Relaxed surfaces of Sc2NO (R-3m)

Miller indices refer to the conventional cell with roughly a = 3.2 Å, c = 15.5 Å. A slab's termination, or an adsorbate's site, needn't be the most stable one. Unless it was free, the lattice is the bulk crystal's, which may come from another functional.

A (10-14) slab with Sc8O4 beyond the crystal's formula (3 N, 7 O and 14 Sc atoms), relaxed in r2SCAN:
24
Lattice="3.1556 0 0 0 6.3345 0 0 0 28.3831" pbc="T T F"
O 1.578 1.611 7.4
Sc 0 0.121 7.519
Sc 0 3.146 7.533
Sc 1.578 1.647 9.692
Sc 1.578 4.695 9.679
O 0 3.167 9.767
N 1.578 1.551 11.949
Sc 0 0.034 11.972
Sc 0 3.1 11.965
O 1.578 4.737 11.972
Sc 1.578 1.621 14.159
N 0 3.144 14.192
Sc 1.578 4.667 14.224
O 0 6.311 14.192
O 1.578 1.552 16.411
Sc 0 3.188 16.418
N 1.578 4.737 16.434
Sc 0 6.254 16.411
O 0 3.121 18.616
Sc 1.578 1.593 18.704
Sc 1.578 4.641 18.691
Sc 0 3.142 20.85
Sc 0 6.168 20.864
O 1.578 4.677 20.983

A (10-14) slab with Sc12O6 beyond the crystal's formula (6 N, 12 O and 24 Sc atoms), relaxed in r2SCAN:
42
Lattice="6.3112 0 0 0 6.3345 0 0 0 26.1477" pbc="T T F"
Sc 0.003 0.15 7.386
O 1.581 1.599 7.394
O 4.74 1.601 7.398
Sc 3.161 0.028 7.549
Sc 3.158 3.085 7.487
Sc 0.006 3.184 7.567
Sc 1.613 1.59 9.693
Sc 4.711 1.584 9.699
Sc 1.617 4.75 9.672
Sc 4.699 4.748 9.679
N 3.158 6.328 9.694
O 3.159 3.139 9.752
O 0.004 3.19 9.76
Sc 3.152 0.042 11.874
Sc 0.012 0.039 12.005
N 1.569 1.562 11.953
N 4.745 1.561 11.961
Sc 0.006 3.097 11.966
Sc 3.152 3.099 11.969
O 1.578 4.742 11.974
O 4.737 4.738 11.978
Sc 4.721 4.677 14.143
Sc 1.582 1.617 14.179
Sc 4.727 1.619 14.182
N 3.164 3.155 14.195
N 6.299 3.155 14.186
O 3.156 6.308 14.173
O 6.308 6.312 14.17
Sc 1.581 4.674 14.273
O 4.729 1.526 16.387
O 1.575 1.577 16.395
Sc 0.023 3.132 16.449
Sc 3.121 3.126 16.455
N 1.576 4.723 16.454
Sc 0.035 6.302 16.469
Sc 3.117 6.301 16.476
Sc 4.727 1.532 18.581
Sc 1.573 4.688 18.599
Sc 1.575 1.631 18.66
O 6.305 3.115 18.749
O 3.153 3.117 18.754
Sc 4.73 4.566 18.762

A (10-14) slab with Sc14O8 beyond the crystal's formula (4 N, 12 O and 22 Sc atoms), relaxed in r2SCAN:
38
Lattice="3.1556 0 0 0 12.669 0 0 0 26.1477" pbc="T T F"
O 1.578 1.649 7.338
Sc 0 6.209 7.277
Sc 0 0.223 7.497
Sc 0 3.147 7.549
O 1.578 7.282 7.744
Sc 1.578 1.631 9.673
Sc 1.578 4.73 9.671
Sc 1.578 7.978 9.671
Sc 1.578 10.991 9.699
O 0 3.209 9.806
O 0 9.497 9.77
N 1.578 1.56 11.929
N 1.578 7.908 11.936
Sc 0 0.04 11.975
Sc 0 3.101 11.982
O 1.578 4.739 11.986
Sc 0 6.387 11.96
Sc 0 9.44 11.988
O 1.578 11.077 11.951
Sc 1.578 1.611 14.16
N 0 3.143 14.211
Sc 1.578 4.663 14.187
O 0 6.311 14.162
Sc 1.578 7.949 14.166
N 0 9.49 14.218
Sc 1.578 11.011 14.173
O 0 12.642 14.196
O 1.578 7.842 16.342
Sc 0 0.06 16.449
O 1.578 1.553 16.378
Sc 0 3.073 16.476
Sc 0 6.321 16.476
Sc 0 9.42 16.475
O 0 3.769 18.403
Sc 1.578 7.904 18.599
Sc 1.578 10.828 18.65
O 0 9.401 18.81
Sc 1.578 4.842 18.87

A (10-14) slab with Sc4O2 beyond the crystal's formula (8 N, 10 O and 20 Sc atoms), relaxed in r2SCAN:
38
Lattice="6.3112 0 0 3.1556 6.3345 0 0 0 23.9122" pbc="T T F"
Sc 3.208 0.007 7.545
Sc 6.259 0.007 7.545
N 4.733 1.615 7.482
Sc 3.206 3.167 7.533
Sc 6.261 3.167 7.533
O 4.733 4.728 7.479
O 7.889 4.744 7.486
N 3.157 0.009 9.716
N 6.31 0.009 9.716
Sc 1.578 1.544 9.744
Sc 4.733 1.535 9.683
O 3.164 3.179 9.723
O 6.303 3.179 9.723
Sc 4.733 4.814 9.738
Sc 7.889 4.807 9.742
O 4.733 1.596 11.946
Sc 3.157 6.289 11.92
Sc 6.31 6.289 11.92
O 1.578 1.595 11.967
Sc 3.157 3.236 11.993
Sc 6.31 3.236 11.993
N 4.733 4.762 11.956
N 7.889 4.762 11.956
O 0.008 0.012 14.189
O 3.147 0.012 14.189
Sc 4.733 1.646 14.168
Sc 1.578 1.655 14.229
N 3.154 3.182 14.196
N 6.313 3.182 14.196
Sc 4.733 4.711 14.174
Sc 7.889 4.718 14.17
Sc 0.051 0.024 16.379
Sc 3.105 0.024 16.379
N 1.578 1.576 16.43
Sc 3.103 3.183 16.367
Sc 6.364 3.183 16.367
O 4.733 4.797 16.433
O 7.889 4.781 16.426

A (10-14) slab (6 N, 6 O and 12 Sc atoms), relaxed in r2SCAN:
24
Lattice="3.1556 0 0 0 6.3345 0 0 0 26.1477" pbc="T T F"
O 1.578 1.612 7.477
N 1.578 4.729 7.472
Sc 0 3.232 7.56
Sc 0 6.287 7.569
Sc 1.578 1.523 9.748
O 0 3.17 9.697
Sc 1.578 4.809 9.711
N 0 6.33 9.704
Sc 0 0.038 11.908
N 1.578 1.576 11.967
Sc 0 3.104 11.988
O 1.578 4.737 11.969
Sc 1.578 1.612 14.16
N 0 3.14 14.181
Sc 1.578 4.678 14.24
O 0 6.314 14.178
Sc 0 3.193 16.4
N 1.578 4.721 16.443
Sc 0 6.241 16.437
O 1.578 1.546 16.451
Sc 1.578 1.484 18.588
Sc 1.578 4.764 18.579
O 0 3.104 18.671
N 0 6.321 18.675

A (10-14) slab with Sc4O2 beyond the crystal's formula (5 N, 7 O and 14 Sc atoms), relaxed in r2SCAN:
26
Lattice="3.1556 0 0 0 6.3345 0 0 0 28.3831" pbc="T T F"
Sc 0 0.045 7.54
O 1.578 1.595 7.475
Sc 0 3.108 7.547
Sc 1.578 1.526 9.744
O 0 3.155 9.734
Sc 1.578 4.795 9.72
N 0 6.326 9.715
Sc 0 0.036 11.897
N 1.578 1.569 11.979
Sc 0 3.098 11.964
O 1.578 4.736 11.976
Sc 1.578 1.608 14.15
N 0 3.144 14.192
Sc 1.578 4.68 14.233
O 0 6.311 14.192
O 1.578 1.552 16.407
Sc 0 3.19 16.419
N 1.578 4.719 16.405
Sc 0 6.252 16.486
O 0 3.133 18.649
Sc 1.578 4.762 18.639
Sc 1.578 1.493 18.663
N 0 6.297 18.668
Sc 0 3.18 20.836
Sc 0 6.243 20.843
O 1.578 4.693 20.908
